Relaxed structures: YAs on InAlAs2(110)

The contact is strained to fit the semiconductor's face, in one or more orientations, and the learned potential PET-MAD chose the terminations. DFT then relaxed each cell, with the semiconductor's middle held.

A periodic cell with two interfaces (Al12As40In14Y14), relaxed in r2SCAN:
80
Lattice="4.1556 5.9013 0 -4.1556 5.9013 0 -0.0189 0.0085 41.8154" pbc="T T T"
Al 0 0 1.039
Al 0 5.901 1.039
As -2.078 7.249 1.039
As 2.078 7.249 1.039
In -2.078 2.951 3.117
As 0 4.554 3.117
In -2.078 8.852 3.117
As 0 10.455 3.117
Al -4.156 5.901 5.194
Al 0 5.901 5.194
As -2.078 7.249 5.194
As 2.078 7.249 5.194
In -2.081 2.959 7.264
In 2.075 2.959 7.264
As -0.003 4.562 7.275
As -0.003 10.463 7.275
As -2.083 7.218 9.309
As 2.073 7.218 9.309
Al -0.005 5.869 9.386
Al -0.005 11.77 9.386
In -2.084 8.803 11.351
In 2.071 8.803 11.351
As -0.007 4.651 11.499
As -0.007 10.553 11.499
Y -2.086 5.109 13.765
Y 2.07 5.109 13.765
As -2.086 7.98 13.821
As 2.069 7.98 13.821
Y -0.008 2.147 15.771
As -0.008 5.089 15.762
Y -0.008 8.049 15.771
As -0.008 10.99 15.762
Y -2.086 5.089 17.83
Y 2.07 5.089 17.83
As -2.086 8.037 17.827
As 2.069 8.037 17.827
Y -0.008 2.138 19.869
As -0.009 5.088 19.869
Y -0.008 8.04 19.869
As -0.009 10.989 19.869
Y -2.086 5.09 21.908
Y 2.069 5.09 21.908
As -2.086 8.037 21.911
As 2.069 8.037 21.911
Y -0.009 2.148 23.967
As -0.009 5.09 23.975
Y -0.009 8.049 23.967
As -0.009 10.991 23.975
As -2.087 7.981 25.917
As 2.069 7.981 25.917
Y -2.087 5.109 25.972
Y 2.069 5.109 25.972
As -0.011 4.654 28.238
As -0.011 10.555 28.238
In -2.089 8.806 28.387
In 2.067 8.806 28.387
Al -0.012 5.873 30.35
Al -0.012 11.775 30.35
As -2.09 7.222 30.43
As 2.065 7.222 30.43
In -2.092 2.966 32.474
In 2.064 2.966 32.474
As -0.014 4.568 32.462
As -0.014 10.47 32.462
Al -0.016 0.008 34.541
Al -0.016 5.909 34.541
As -2.094 7.259 34.545
As 2.062 7.259 34.545
In 2.059 2.959 36.621
As -0.019 4.562 36.621
In 2.059 8.86 36.621
As -0.019 10.463 36.621
Al -0.019 5.91 38.699
Al 4.137 5.91 38.699
As -2.097 7.257 38.699
As 2.059 7.257 38.699
In -2.097 2.959 40.776
In 2.059 2.959 40.776
As -0.019 4.562 40.776
As -0.019 10.463 40.776

A periodic cell with two interfaces (Al24As82In28Y30), relaxed in r2SCAN:
164
Lattice="8.3112 0 0 0 11.8026 0 -0.0145 1.9751 42.2579" pbc="T T T"
As 2.078 1.348 1.039
As 6.233 1.348 1.039
Al 0 5.901 1.039
Al 4.156 5.901 1.039
As 2.078 7.249 1.039
As 6.233 7.249 1.039
Al 0 11.803 1.039
Al 4.156 11.803 1.039
In 2.078 2.951 3.117
In 6.233 2.951 3.117
As 0 4.554 3.117
As 4.156 4.554 3.117
In 2.078 8.852 3.117
In 6.233 8.852 3.117
As 0 10.455 3.117
As 4.156 10.455 3.117
As 2.078 1.348 5.194
As 6.233 1.348 5.194
Al 0 5.901 5.194
Al 4.156 5.901 5.194
As 2.078 7.249 5.194
As 6.233 7.249 5.194
Al 0 11.803 5.194
Al 4.156 11.803 5.194
As -0.002 10.36 7.192
As 4.153 10.36 7.192
In 2.075 3.005 7.254
In 6.231 3.005 7.254
As -0.003 4.604 7.282
As 4.153 4.604 7.282
In 2.075 8.761 7.351
In 6.231 8.761 7.351
As 2.074 1.317 9.245
As 6.229 1.317 9.245
Al 4.151 11.809 9.151
Al 8.307 11.809 9.151
Al -0.004 5.838 9.441
Al 4.152 5.838 9.441
As 2.074 7.222 9.544
As 6.23 7.222 9.544
As 4.151 10.697 11.271
As 8.306 10.697 11.271
In 2.074 2.848 11.355
In 6.229 2.848 11.355
As -0.004 4.447 11.44
As 4.152 4.447 11.44
In 2.073 9.162 11.385
In 6.228 9.162 11.385
As 2.074 1.657 13.948
As 6.23 1.657 13.948
Y -0.004 11.442 14.074
Y 4.152 11.442 14.074
Y -0.004 3.689 14.209
Y 4.152 3.689 14.209
As 2.074 9.406 14.213
As 6.23 9.406 14.213
As 2.074 5.602 14.389
As 6.23 5.602 14.389
Y -0.003 7.457 14.437
Y 4.152 7.457 14.437
As -0.003 11.462 17.049
As 4.153 11.462 17.049
Y 2.075 1.633 17.063
Y 6.23 1.633 17.063
As -0.003 3.576 17.149
As 4.153 3.576 17.149
Y 2.075 5.544 17.229
Y 6.231 5.544 17.229
Y 2.075 9.495 17.182
Y 6.23 9.495 17.182
As -0.003 7.537 17.265
As 4.153 7.537 17.265
As 2.075 1.615 19.991
As 6.231 1.615 19.991
Y -0.002 3.586 20.055
Y 4.153 3.586 20.055
As 2.075 5.564 20.142
As 6.231 5.564 20.142
As 2.075 9.494 20.124
As 6.231 9.494 20.124
Y -0.002 11.458 20.052
Y 4.153 11.458 20.052
Y -0.002 7.529 20.157
Y 4.153 7.529 20.157
Y 2.075 1.605 22.927
Y 6.231 1.605 22.927
As -0.003 3.596 22.939
As 4.153 3.596 22.939
Y 2.075 5.558 23.039
Y 6.231 5.558 23.039
As -0.003 11.44 22.978
As 4.153 11.44 22.978
As -0.003 7.535 23.144
As 4.153 7.535 23.144
Y 2.075 9.504 23.084
Y 6.231 9.504 23.084
As 2.075 1.65 25.767
As 6.231 1.65 25.767
Y -0.003 3.503 25.765
Y 4.153 3.503 25.765
Y -0.003 11.546 25.941
Y 4.153 11.546 25.941
As 2.075 5.46 25.987
As 6.23 5.46 25.987
Y -0.003 7.507 26.113
Y 4.153 7.507 26.113
As 2.075 9.523 26.218
As 6.231 9.523 26.218
As -0.004 12.334 28.716
As 4.152 12.334 28.716
In 2.073 5.25 28.803
In 6.228 5.25 28.803
In 2.074 10.734 28.808
In 6.23 10.734 28.808
As -0.005 6.784 28.919
As 4.151 6.784 28.919
As 2.072 3.299 30.624
As 6.228 3.299 30.624
Al -0.006 1.915 30.726
Al 4.15 1.915 30.726
As 2.071 9.212 30.926
As 6.227 9.212 30.926
Al -0.007 7.902 31.034
Al 4.149 7.902 31.034
In 2.069 4.847 32.813
In 6.225 4.847 32.813
In 2.069 10.904 32.912
In 6.225 10.904 32.912
As -0.008 12.5 32.895
As 4.147 12.5 32.895
As -0.008 6.445 32.989
As 4.147 6.445 32.989
Al -0.011 1.991 34.993
Al 4.144 1.991 34.993
As 2.067 3.33 34.967
As 6.222 3.33 34.967
Al -0.011 7.876 35.001
Al 4.144 7.876 35.001
As 2.067 9.243 34.965
As 6.222 9.243 34.965
In 2.063 4.926 37.063
In 6.219 4.926 37.063
As 4.141 6.529 37.063
As 8.297 6.529 37.063
In 2.063 10.827 37.063
In 6.219 10.827 37.063
As 4.141 12.43 37.063
As 8.297 12.43 37.063
Al 4.141 1.975 39.141
Al 8.297 1.975 39.141
As 2.063 3.323 39.141
As 6.219 3.323 39.141
Al 4.141 7.876 39.141
Al 8.297 7.876 39.141
As 2.063 9.224 39.141
As 6.219 9.224 39.141
In 2.063 4.926 41.219
In 6.219 4.926 41.219
As -0.014 6.529 41.219
As 4.141 6.529 41.219
In 2.063 10.827 41.219
In 6.219 10.827 41.219
As -0.014 12.43 41.219
As 4.141 12.43 41.219
